Relaxed structures from a DFT study of these cases:
- the reaction Mg* + Cl* + H2O(g) → Mg(OH)* + HCl(g) at a top Mg atom (originally bonded to 5 Cl) on MgCl2(10-14)
- the reaction Mg(OH)* + Cl* → Mg vacancy + MgCl(OH)(g) at a top Mg atom (originally bonded to 5 Cl) on MgCl2(10-14)
- the reaction Mg* + 2 Cl* → Mg vacancy + MgCl2(g) at a top Mg atom (originally bonded to 5 Cl) on MgCl2(10-14)
- the reaction Mg* + 2 Cl* + H2O(g) → Mg vacancy + MgCl(OH)(g) + HCl(g) at a top Mg atom (originally bonded to 5 Cl) on MgCl2(10-14)
- the etch reaction MgCl2(s) + H2O(g) → MgCl(OH)(g) + HCl(g) of bulk MgCl2 (R-3m)
- a top Mg atom (originally bonded to 5 Cl) carrying 1 OH (the surface has 1 Cl fewer) on MgCl2(10-14)

They can include metastable forms and reference structures, such as a clean host or a free molecule. Learned potentials proposed many of the starting structures, and made any amorphous part.

A slab (47 Cl, 1 H, 24 Mg and 1 O atoms), relaxed in r2SCAN+rVV10 with the first 18 atoms held:
73
Lattice="13.0282 0 0 -5.1109 11.9838 0 0 0 27.5" pbc="T T F"
Cl 9.892 1.832 6.002
Cl 6.869 3.83 6.003
Cl 3.846 5.826 6.003
Cl 0.823 7.823 6.002
Cl -2.2 9.82 6
Cl 7.805 11.818 6
Cl 5.068 1.102 6.438
Cl 2.045 3.099 6.439
Cl -0.978 5.096 6.438
Cl 9.027 7.093 6.437
Cl 6.004 9.091 6.437
Cl 2.981 11.088 6.437
Mg 7.574 1.609 6.532
Mg 4.551 3.606 6.533
Mg 1.528 5.603 6.533
Mg -1.496 7.6 6.531
Mg 8.51 9.597 6.531
Mg 5.486 11.595 6.531
Cl 2.486 0.512 8.95
Mg 4.939 0.938 8.92
Mg 1.908 2.928 8.928
Mg -1.077 4.947 8.926
Cl 6.474 6.485 8.95
Mg 8.923 6.901 8.927
Mg 5.903 8.907 8.919
Mg 2.849 10.889 8.901
Cl 7.446 1.379 8.968
Cl -0.564 2.518 8.979
Cl 4.398 3.381 8.956
Cl 9.516 4.466 8.978
Cl 1.389 5.385 8.952
Cl -1.642 7.387 8.951
Cl 3.45 8.487 8.958
Cl 8.363 9.368 8.955
Cl 0.404 10.5 8.957
Cl 5.325 11.387 8.967
H 9.836 1.747 10.994
Cl 12.949 0 11.396
Cl 4.87 0.842 11.42
Cl 1.82 2.838 11.423
Cl 7.01 3.925 11.396
Cl -1.105 4.904 11.437
Cl 3.946 5.939 11.423
Cl 8.875 6.784 11.423
Cl 0.916 7.964 11.426
Cl 5.842 8.806 11.42
Cl -2.135 9.958 11.424
Cl 2.808 10.827 11.41
Mg 2.403 0.433 11.465
Mg -0.711 2.454 11.504
Mg 9.516 4.306 11.505
Mg 6.434 6.376 11.465
Mg 3.393 8.392 11.483
Mg 0.34 10.41 11.483
O 10.224 2.333 11.659
Mg 9.856 1.778 13.598
Mg 6.818 3.709 13.81
Mg 3.786 5.705 13.844
Mg 0.753 7.719 13.849
Mg -2.288 9.721 13.844
Mg 7.715 11.724 13.811
Cl 2.304 0.24 13.94
Cl 6.294 6.209 13.94
Cl -0.695 2.235 13.981
Cl 9.308 4.235 13.982
Cl 3.267 8.218 13.955
Cl 0.23 10.227 13.955
Cl 7.53 1.454 14.087
Cl 5.361 11.494 14.087
Cl 4.502 3.482 14.362
Cl 1.463 5.495 14.363
Cl -1.571 7.502 14.365
Cl 8.415 9.506 14.363

A slab (47 Cl, 1 H, 24 Mg and 1 O atoms), relaxed in r2SCAN+rVV10 with the first 18 atoms held:
73
Lattice="13.0282 0 0 -5.1109 11.9838 0 0 0 27.5" pbc="T T F"
Cl 9.892 1.832 6.002
Cl 6.869 3.83 6.003
Cl 3.846 5.826 6.003
Cl 0.823 7.823 6.002
Cl -2.2 9.82 6
Cl 7.805 11.818 6
Cl 5.068 1.102 6.438
Cl 2.045 3.099 6.439
Cl -0.978 5.096 6.438
Cl 9.027 7.093 6.437
Cl 6.004 9.091 6.437
Cl 2.981 11.088 6.437
Mg 7.574 1.609 6.532
Mg 4.551 3.606 6.533
Mg 1.528 5.603 6.533
Mg -1.496 7.6 6.531
Mg 8.51 9.597 6.531
Mg 5.486 11.595 6.531
Mg 4.957 0.935 8.924
Mg 1.937 2.941 8.92
Mg -1.101 4.932 8.919
Mg 8.924 6.917 8.919
Mg 5.9 8.929 8.919
Mg 2.87 10.92 8.923
Cl 2.507 0.516 8.987
Cl 7.426 1.384 8.957
Cl -0.511 2.515 8.962
Cl 4.405 3.388 8.957
Cl 9.484 4.499 8.959
Cl 1.378 5.39 8.961
Cl 6.469 6.51 8.962
Cl -1.638 7.385 8.958
Cl 3.446 8.502 8.986
Cl 8.373 9.376 8.959
Cl 0.417 10.495 8.983
Cl 5.344 11.375 8.956
Cl 9.987 1.914 11.388
Cl 1.872 2.86 11.437
Cl 6.91 3.948 11.388
Cl -1.189 4.839 11.44
Cl 8.873 6.799 11.439
Cl 5.852 8.838 11.436
Mg 2.448 0.442 11.506
Cl 4.902 0.839 11.451
Mg -0.586 2.434 11.47
Mg 9.376 4.337 11.501
Cl 3.956 5.97 11.47
Mg 6.424 6.41 11.47
Cl 0.922 7.951 11.466
Mg 3.402 8.418 11.505
Cl -2.121 9.962 11.467
Mg 0.355 10.401 11.501
Cl 2.804 10.831 11.451
Cl 7.895 11.976 11.471
O 9.145 3.985 13.515
Mg 9.813 1.962 13.816
Mg 7.021 3.809 13.816
Mg 3.852 5.74 13.891
Mg 0.776 7.716 13.88
Mg -2.282 9.74 13.881
Mg 7.724 11.795 13.892
Cl 2.323 0.284 13.989
Cl -0.716 2.387 13.956
H 9.599 4.671 14.02
Cl 6.432 6.273 13.955
Cl 3.303 8.238 13.989
Cl 0.229 10.209 14.002
Cl 4.644 3.564 14.373
Cl 1.516 5.514 14.425
Cl -1.58 7.478 14.362
Cl 8.431 9.559 14.428
Cl 5.411 11.665 14.372
Cl 7.606 1.659 14.635

A slab (47 Cl, 1 H, 24 Mg and 1 O atoms), relaxed in r2SCAN+rVV10 with the first 18 atoms held:
73
Lattice="13.0282 0 0 -5.1109 11.9838 0 0 0 27.5" pbc="T T F"
Cl 9.892 1.832 6.002
Cl 6.869 3.83 6.003
Cl 3.846 5.826 6.003
Cl 0.823 7.823 6.002
Cl -2.2 9.82 6
Cl 7.805 11.818 6
Cl 5.068 1.102 6.438
Cl 2.045 3.099 6.439
Cl -0.978 5.096 6.438
Cl 9.027 7.093 6.437
Cl 6.004 9.091 6.437
Cl 2.981 11.088 6.437
Mg 7.574 1.609 6.532
Mg 4.551 3.606 6.533
Mg 1.528 5.603 6.533
Mg -1.496 7.6 6.531
Mg 8.51 9.597 6.531
Mg 5.486 11.595 6.531
Mg 4.956 0.935 8.924
Mg 1.941 2.937 8.92
Mg -1.087 4.937 8.919
Mg 8.916 6.925 8.922
Mg 5.893 8.923 8.918
Mg 2.869 10.921 8.919
Cl 2.51 0.515 8.977
Cl 7.428 1.386 8.96
Cl -0.508 2.523 8.964
Cl 4.412 3.389 8.957
Cl 9.49 4.51 8.976
Cl 1.389 5.392 8.957
Cl 6.462 6.503 8.984
Cl -1.64 7.388 8.956
Cl 3.44 8.497 8.973
Cl 8.362 9.376 8.958
Cl 0.42 10.495 8.984
Cl 5.339 11.371 8.958
Cl 4.891 0.838 11.446
Cl 10 1.968 11.415
Cl 1.887 2.85 11.435
Cl 6.959 3.945 11.445
Cl -1.145 4.854 11.435
Cl 8.853 6.828 11.445
Cl 5.824 8.827 11.445
Cl -2.129 9.948 11.445
Cl 2.808 10.819 11.446
Cl 7.887 11.97 11.414
Mg 2.432 0.421 11.504
Mg -0.565 2.435 11.483
Mg 9.435 4.403 11.505
Cl 3.931 5.948 11.46
Mg 6.408 6.397 11.504
Cl 0.902 7.949 11.461
Mg 3.37 8.39 11.481
Mg 0.343 10.404 11.504
Mg 9.922 1.607 13.833
Mg 7.584 11.758 13.832
Mg 6.852 3.656 13.862
Mg 3.813 5.712 13.882
Mg 0.727 7.75 13.882
Mg -2.358 9.735 13.861
Cl 2.285 0.22 13.976
Cl -0.658 2.293 13.958
Cl 9.309 4.19 13.976
Cl 6.297 6.213 13.981
Cl 3.285 8.26 13.971
Cl 0.217 10.228 13.982
O 5.66 11.862 14.144
H 5.132 11.063 14.223
Cl 7.588 1.41 14.356
Cl 4.523 3.475 14.39
Cl 1.488 5.548 14.43
Cl -1.609 7.525 14.391
Cl 8.316 9.532 14.353

A molecule (1 Cl, 1 H, 1 Mg and 1 O atoms), relaxed in r2SCAN+rVV10:
4
pbc="F F F"
Mg 0.533 -0.172 0.021
Cl 2.579 -0.898 0.198
O -1.096 0.447 -0.182
H -2.015 0.623 -0.037
